Relaxed crystal structures

MoAs (Pnma), relaxed in r2SCAN+rVV10:
{"group": "Pnma", "cell": {"a": 6.019, "b": 3.367, "c": 6.364}, "sites": [["Mo", "4c", 0.0143, 0.25, 0.1826], ["As", "4c", 0.1882, 0.25, 0.5693]]}

ZrAs (P63/mmc), relaxed in r2SCAN+rVV10:
{"group": "P6_3/mmc", "cell": {"a": 3.814, "c": 6.59}, "sites": [["Zr", "2a", 0, 0, 0], ["As", "2c", "1/3", "2/3", 0.25]]}

TcAs (Pnma), relaxed in r2SCAN+rVV10:
{"group": "Pnma", "cell": {"a": 6, "b": 3.178, "c": 6.353}, "sites": [["Tc", "4c", 0.0117, 0.25, 0.1958], ["As", "4c", 0.1937, 0.25, 0.5626]]}
